Relaxed crystal structures

BaZnAsF (P4/nmm), relaxed in r2SCANh:
{"group": "P4/nmm", "origin": 2, "cell": {"a": 4.234, "c": 9.551}, "sites": [["Ba", "2c", 0.25, 0.25, 0.3369], ["Zn", "2a", 0.75, 0.25, 0], ["As", "2c", 0.25, 0.25, 0.8455], ["F", "2b", 0.75, 0.25, 0.5]]}

Ba8Zn7SnAs8F8 (I-4m2), relaxed in r2SCANh:
{"group": "I-4m2", "cell": {"a": 8.693, "c": 18.67}, "sites": [["Ba", "8i", 0.2489, 0, 0.1701], ["Ba", "8i", 0.2513, 0, 0.6688], ["Zn", "2a", 0, 0, 0], ["Zn", "4f", 0, 0.5, 0.0023], ["Zn", "8g", 0.243, 0.243, 0], ["Sn", "2b", 0, 0, 0.5], ["As", "8i", 0.2484, 0, 0.9212], ["As", "8i", 0.269, 0, 0.4224], ["F", "2c", 0, 0.5, 0.25], ["F", "2d", 0, 0.5, 0.75], ["F", "4e", 0, 0, 0.2532], ["F", "8h", 0.2488, 0.7488, 0.25]]}

NaBa8Zn7As8F8 (I-4m2), relaxed in r2SCANh:
{"group": "I-4m2", "cell": {"a": 8.529, "c": 19.158}, "sites": [["Na", "2a", 0, 0, 0], ["Ba", "8i", 0.2499, 0, 0.3301], ["Ba", "8i", 0.2509, 0, 0.831], ["Zn", "2b", 0, 0, 0.5], ["Zn", "4f", 0, 0.5, 0.5014], ["Zn", "8g", 0.2465, 0.2465, 0], ["As", "8i", 0.2502, 0, 0.5762], ["As", "8i", 0.263, 0, 0.0795], ["F", "2c", 0, 0.5, 0.25], ["F", "2d", 0, 0.5, 0.75], ["F", "4e", 0, 0, 0.2485], ["F", "8h", 0.2485, 0.7485, 0.25]]}

Ba8CrZn7As8F8 (I-4m2), relaxed in r2SCANh:
{"group": "I-4m2", "cell": {"a": 8.459, "c": 19.21}, "sites": [["Ba", "8i", 0.25, 0, 0.3311], ["Ba", "8i", 0.2507, 0, 0.8312], ["Cr", "2a", 0, 0, 0], ["Zn", "2b", 0, 0, 0.5], ["Zn", "4f", 0, 0.5, 0.5004], ["Zn", "8g", 0.2477, 0.2477, 0], ["As", "8i", 0.2503, 0, 0.0778], ["As", "8i", 0.2506, 0, 0.5763], ["F", "2c", 0, 0.5, 0.25], ["F", "2d", 0, 0.5, 0.75], ["F", "4e", 0, 0, 0.2499], ["F", "8h", 0.2498, 0.7498, 0.25]]}

Ba8SrZn7As8F8 (I-4m2), relaxed in r2SCANh:
{"group": "I-4m2", "cell": {"a": 8.664, "c": 19.104}, "sites": [["Ba", "8i", 0.2504, 0, 0.329], ["Ba", "8i", 0.2524, 0, 0.8292], ["Sr", "2a", 0, 0, 0], ["Zn", "2b", 0, 0, 0.5], ["Zn", "4f", 0, 0.5, 0.5005], ["Zn", "8g", 0.2575, 0.2575, 0], ["As", "8i", 0.2494, 0, 0.5775], ["As", "8i", 0.2719, 0, 0.0818], ["F", "2c", 0, 0.5, 0.25], ["F", "2d", 0, 0.5, 0.75], ["F", "4e", 0, 0, 0.2475], ["F", "8h", 0.2473, 0.7473, 0.25]]}

Ba8CaZn7As8F8 (I-4m2), relaxed in r2SCANh:
{"group": "I-4m2", "cell": {"a": 8.598, "c": 19.117}, "sites": [["Ba", "8i", 0.2504, 0, 0.33], ["Ba", "8i", 0.2519, 0, 0.8298], ["Ca", "2a", 0, 0, 0], ["Zn", "2b", 0, 0, 0.5], ["Zn", "4f", 0, 0.5, 0.5003], ["Zn", "8g", 0.2539, 0.2539, 0], ["As", "8i", 0.2497, 0, 0.5772], ["As", "8i", 0.2649, 0, 0.0798], ["F", "2c", 0, 0.5, 0.25], ["F", "2d", 0, 0.5, 0.75], ["F", "4e", 0, 0, 0.2484], ["F", "8h", 0.2484, 0.7484, 0.25]]}

Ba8CaZn7As8F8 (I-4m2), relaxed in PBEsol:
{"group": "I-4m2", "cell": {"a": 8.519, "c": 18.805}, "sites": [["Ba", "8i", 0.2503, 0, 0.3307], ["Ba", "8i", 0.2519, 0, 0.8304], ["Ca", "2a", 0, 0, 0], ["Zn", "2b", 0, 0, 0.5], ["Zn", "4f", 0, 0.5, 0.0005], ["Zn", "8g", 0.2535, 0.2535, 0], ["As", "8i", 0.2495, 0, 0.5789], ["As", "8i", 0.2651, 0, 0.0811], ["F", "2c", 0, 0.5, 0.25], ["F", "2d", 0, 0.5, 0.75], ["F", "4e", 0, 0, 0.2483], ["F", "8h", 0.2485, 0.7485, 0.25]]}

Ba8MgZn7As8F8 (I-4m2), relaxed in r2SCANh:
{"group": "I-4m2", "cell": {"a": 8.498, "c": 19.16}, "sites": [["Ba", "8i", 0.2501, 0, 0.3312], ["Ba", "8i", 0.2507, 0, 0.8308], ["Mg", "2a", 0, 0, 0], ["Zn", "2b", 0, 0, 0.5], ["Zn", "4f", 0, 0.5, 0.5003], ["Zn", "8g", 0.2504, 0.2504, 0], ["As", "8i", 0.2501, 0, 0.5769], ["As", "8i", 0.2545, 0, 0.078], ["F", "2c", 0, 0.5, 0.25], ["F", "2d", 0, 0.5, 0.75], ["F", "4e", 0, 0, 0.2497], ["F", "8h", 0.2496, 0.7496, 0.25]]}

LiBa8Zn7As8F8 (I-4m2), relaxed in r2SCANh:
{"group": "I-4m2", "cell": {"a": 8.455, "c": 19.199}, "sites": [["Li", "2a", 0, 0, 0], ["Ba", "8i", 0.2502, 0, 0.1687], ["Ba", "8i", 0.2504, 0, 0.6688], ["Zn", "2b", 0, 0, 0.5], ["Zn", "4f", 0, 0.5, 0.0028], ["Zn", "8g", 0.2432, 0.2432, 0], ["As", "8i", 0.2511, 0, 0.4245], ["As", "8i", 0.2526, 0, 0.9222], ["F", "2c", 0, 0.5, 0.25], ["F", "2d", 0, 0.5, 0.75], ["F", "4e", 0, 0, 0.2498], ["F", "8h", 0.2503, 0.7503, 0.25]]}

Ba8CuZn7As8F8 (I-4m2), relaxed in r2SCANh:
{"group": "I-4m2", "cell": {"a": 8.42, "c": 19.223}, "sites": [["Ba", "8i", 0.2504, 0, 0.1681], ["Ba", "8i", 0.2496, 0, 0.6687], ["Cu", "2a", 0, 0, 0], ["Zn", "2b", 0, 0, 0.5], ["Zn", "4f", 0, 0.5, 0.0019], ["Zn", "8g", 0.2439, 0.2439, 0], ["As", "8i", 0.2476, 0, 0.9225], ["As", "8i", 0.2511, 0, 0.4242], ["F", "2c", 0, 0.5, 0.25], ["F", "2d", 0, 0.5, 0.75], ["F", "4e", 0, 0, 0.2499], ["F", "8h", 0.2503, 0.7503, 0.25]]}
